Relaxed surfaces of La2ZrN3 (P-3m1)

Miller indices refer to the conventional cell with roughly a = 3.6 Å, c = 8.8 Å. A slab's termination, or an adsorbate's site, needn't be the most stable one. Unless it was free, the lattice is the bulk crystal's, which may come from another functional.

A (0001) slab (8 La, 12 N and 4 Zr atoms), relaxed in r2SCAN with the first 12 atoms held:
24
Lattice="3.4894 0 0 0 6.0439 0 0 0 33.6618" pbc="T T F"
N 0 2.015 12.702
N 1.745 5.037 12.702
Zr 0 0 13.889
Zr 1.745 3.022 13.889
N 1.745 1.007 15.076
N 0 4.029 15.076
La 0 2.015 16.831
La 1.745 5.037 16.831
N 0 0 18.394
N 1.745 3.022 18.394
La 1.745 1.007 19.958
La 0 4.029 19.958
La 1.745 4.605 8.056
N 0 5.67 9.213
N 1.745 3.113 9.69
La 1.745 1.014 10.693
La 0 4.021 11.097
N 0 1.935 21.703
N 1.745 5.093 21.826
Zr 1.745 3.071 22.817
Zr 0 5.993 22.955
N 0 3.885 23.979
N 1.745 1.212 24.229
La 0 2.212 25.509

A (10-12) slab (10 La, 15 N and 5 Zr atoms), relaxed in r2SCAN:
30
Lattice="3.4894 0 0 0 10.8501 0 0 0 26.0294" pbc="T T F"
La 1.745 2.014 7.878
N 0 3.863 8
La 1.745 5.735 7.972
N 0 10.614 8.091
N 0 7.592 8.292
Zr 1.745 9.185 8.335
N 1.745 2.086 10.246
N 1.745 9.057 10.396
La 0 0.284 10.516
La 0 3.944 10.507
N 1.745 5.937 10.573
Zr 0 7.424 10.572
N 0 7.336 12.835
N 0 0.375 13.015
La 1.745 2.269 13.04
Zr 1.745 5.8 13.015
La 1.745 9.332 12.989
N 0 4.264 13.194
La 0 0.466 15.513
Zr 0 4.176 15.458
N 1.745 5.664 15.457
La 0 7.656 15.523
N 1.745 2.544 15.634
N 1.745 9.515 15.783
Zr 1.745 2.416 17.694
N 0 4.008 17.737
N 0 0.987 17.939
N 0 7.737 18.03
La 1.745 5.865 18.058
La 1.745 9.586 18.151

A (10-11) slab (20 La, 30 N and 10 Zr atoms), relaxed in r2SCAN:
60
Lattice="6.9788 0 0 1.7447 9.5041 0 0 0 29.9655" pbc="T T F"
La 1.721 5.773 8.336
Zr 1.725 9.092 8.313
La 5.229 6.463 8.615
N 3.202 7.801 8.687
N 7.204 7.826 8.699
N 3.483 4.387 9.181
N 6.905 4.539 9.21
La 5.288 2.765 9.451
La 1.859 2.434 9.613
N 6.986 0.459 10.14
N 3.455 0.497 10.416
Zr 6.82 8.593 10.814
Zr 3.521 8.514 10.852
N 5.216 7.086 11.093
N 1.794 7.039 11.454
La 3.483 5.137 11.56
La 7.004 5.165 11.572
N 1.744 3.255 11.843
N 5.262 3.301 11.844
La 6.961 1.547 12.521
La 3.501 1.553 12.603
N 3.479 9.041 13.036
N 6.952 9.051 13.011
Zr 1.764 7.584 13.535
Zr 5.218 7.579 13.68
N 3.509 6.131 14.1
N 6.969 6.139 14.135
La 1.749 4.154 14.511
La 5.234 4.162 14.506
N 6.978 2.33 14.928
N 3.49 2.37 15.038
La 1.74 0.545 15.455
La 5.234 0.538 15.459
N 5.244 8.065 15.831
N 1.726 8.073 15.865
Zr 6.995 6.625 16.286
Zr 3.471 6.62 16.431
N 1.755 5.163 16.93
N 5.261 5.153 16.954
La 6.967 3.147 17.362
La 3.507 3.153 17.444
N 1.745 1.445 18.123
N 5.206 1.399 18.121
La 5.209 9.039 18.393
La 1.751 9.067 18.405
N 3.441 7.165 18.511
N 6.997 7.118 18.873
Zr 1.713 5.69 19.113
Zr 5.393 5.611 19.151
N 7.013 4.202 19.55
N 3.482 4.241 19.826
La 1.631 2.266 20.353
La 5.18 1.935 20.515
N 3.563 0.161 20.756
N 6.985 0.312 20.785
N 2.032 6.403 21.278
N 5.009 6.378 21.267
La 6.984 7.741 21.35
La 3.513 8.431 21.63
Zr 3.509 5.112 21.653
